Relaxed crystal structures

ScTa3S6 (P6322), relaxed in HSE06:
{"group": "P6_322", "cell": {"a": 5.74, "c": 13.026}, "sites": [["Ta", "2a", 0, 0, 0], ["Ta", "4f", "1/3", "2/3", 0.9991], ["Sc", "2c", "1/3", "2/3", 0.25], ["S", "12i", 0.3322, 0.0011, 0.3795]]}

AlTa3S6 (P6322), relaxed in HSE06:
{"group": "P6_322", "cell": {"a": 5.728, "c": 12.115}, "sites": [["Ta", "2a", 0, 0, 0], ["Ta", "4f", "1/3", "2/3", 0.9972], ["Al", "2c", "1/3", "2/3", 0.25], ["S", "12i", 0.3319, 0.9996, 0.3697]]}

ScTa3S6 (P63/mcm), relaxed in HSE06:
{"group": "P6_3/mcm", "cell": {"a": 5.734, "c": 13.035}, "sites": [["Ta", "2a", 0, 0, 0.25], ["Ta", "4c", "1/3", "2/3", 0.25], ["Sc", "2b", 0, 0, 0], ["S", "12k", 0.3363, 0, 0.1293]]}

YTa3S6 (P6322), relaxed in HSE06:
{"group": "P6_322", "cell": {"a": 5.754, "c": 13.829}, "sites": [["Ta", "2a", 0, 0, 0], ["Ta", "4f", "1/3", "2/3", 1.0001], ["Y", "2c", "1/3", "2/3", 0.25], ["S", "12i", 0.3329, 0.0036, 0.3867]]}

RhIr3S6 (P-1), relaxed in HSE06:
{"group": "P-1", "cell": {"a": 8.45, "b": 5.994, "c": 6.139, "alpha": 89.98, "beta": 90.16, "gamma": 89.98}, "sites": [["Rh", "2i", 0.1062, 0.2515, 0.0306], ["Ir", "2i", 0.3924, 0.2495, 0.5299], ["Ir", "2i", 0.8934, 0.2509, 0.4673], ["Ir", "2i", 0.6075, 0.2498, 0.9694], ["S", "2i", 0.1496, 0.392, 0.3912], ["S", "2i", 0.3505, 0.1092, 0.889], ["S", "2i", 0.8497, 0.3897, 0.1078], ["S", "2i", 0.6501, 0.1096, 0.6091], ["S", "2i", 0, 0.9546, 0.251], ["S", "2i", 0.5, 0.5443, 0.7501]]}

RhIr3S6 (R3), relaxed in HSE06:
{"group": "R3", "cell": {"a": 5.973, "c": 15.69}, "sites": [["Ir", "3a", 0, 0, 0], ["Ir", "3a", 0, 0, 0.2024], ["Ir", "3a", 0, 0, 0.5008], ["Rh", "3a", 0, 0, 0.7018], ["S", "9b", -0.0009, 0.7029, 0.6013], ["S", "9b", 0.0007, 0.2964, 0.1014]]}

ScTa3S6 (R32), relaxed in HSE06:
{"group": "R32", "cell": {"a": 5.722, "c": 19.973}, "sites": [["Sc", "3a", 0, 0, 0], ["Ta", "3b", 0, 0, 0.5], ["Ta", "6c", 0, 0, 0.1679], ["S", "18f", 0.33, -0.002, 0.088]]}

ScTa3S6 (R32), relaxed in HSE06:
{"group": "R32", "cell": {"a": 5.728, "c": 19.816}, "sites": [["Sc", "3a", 0, 0, 0], ["Ta", "9e", 0.6666, 0, 0.5], ["S", "18f", 0.3328, 0.0005, 0.0873]]}
